Relaxed point defects in Cd3Sc2Ge3O12 (Ia-3d)

Each is one defect in a periodic cell, named by the atoms that it adds and removes. Nearby atoms may have rearranged, and its site needn't be the most stable one. Unless it was free, the lattice is the bulk crystal's, which may come from another functional.

One O vacancy (Cd12Ge12O47Sc8, charge +2), relaxed in r2SCAN:
79
Lattice="6.2358 6.2358 -6.2358 6.2358 6.2358 6.2358 6.2358 -6.2358 -6.2358" pbc="T T T"
Sc 9.368 3.037 -9.305
O 13.606 2.416 -9.075
Ge 10.526 -0.463 -8.782
O 9.656 1.052 -8.51
Ge 12.494 3.089 -7.827
O 10.162 -1.989 -7.712
O 8.631 3.537 -7.401
O 8.115 -0.371 -6.756
O 13.189 4.315 -6.742
O 11.841 1.973 -6.62
O 6.823 -4.323 -6.533
Cd 15.555 4.674 -6.307
Ge 9.376 -1.432 -6.178
Ge 9.308 4.655 -6.202
Cd 9.28 1.606 -6.149
O 6.844 1.964 -5.79
O 14.351 6.678 -5.596
O 10.591 -0.324 -5.53
O 8.095 5.796 -5.515
O 8.869 -2.799 -5.215
O 14.905 2.708 -5.091
O 10.003 3.541 -5.018
Cd 6.215 -2.976 -4.676
Cd 12.456 3.132 -4.676
Ge 6.219 3.148 -4.63
O 6.649 -0.701 -4.296
O 12.981 0.675 -4.336
O 12.055 5.518 -4.325
O 15.943 5.066 -3.928
O 8.917 1.188 -3.77
O 9.797 7.375 -3.804
O 13.666 8.689 -3.619
O 5.037 2.495 -3.468
O 7.435 3.769 -3.484
Cd 10.927 -0.005 -3.186
Sc 15.531 3.085 -3.203
Cd 13.96 6.304 -3.248
Sc 9.378 9.316 -3.153
Cd 4.692 -0.02 -3.101
Ge 7.798 -0.021 -3.126
Sc 9.389 3.093 -3.072
Cd 7.905 6.181 -3.135
Ge 10.938 6.197 -3.12
O 5.026 -2.458 -2.662
O 11.324 2.382 -2.688
O 13.67 3.761 -2.608
O 8.954 -1.221 -2.527
O 2.704 1.188 -2.403
O 9.823 5.019 -2.423
O 5.973 5.887 -2.145
O 6.655 0.659 -1.95
O 12.075 6.906 -1.958
Cd 6.392 3.005 -1.561
Cd 12.467 9.296 -1.576
Ge 12.451 3.093 -1.51
O 10.043 8.932 -1.213
O 8.783 2.721 -1.089
O 10.535 0.359 -0.651
O 8.216 6.661 -0.72
O 4.241 -0.427 -0.636
O 11.75 4.304 -0.413
Sc 6.212 -0.029 -0.033
Cd 3.089 1.472 0.034
Cd 9.369 4.674 0.041
Sc 6.31 6.289 -0.023
Sc 12.433 6.259 0.007
Ge 9.374 7.8 -0.02
Ge 9.396 1.517 0.063
O 5.498 1.969 0.343
O 6.881 4.308 0.347
O 11.798 10.594 0.493
O 10.518 6.675 0.725
O 10.175 2.496 1.315
Ge 6.218 3.126 1.504
O 8.986 5.004 2.443
O 5.067 3.783 2.683
Ge 7.858 6.215 3.075
O 6.688 5.534 4.233
Sc 6.25 6.153 6.05
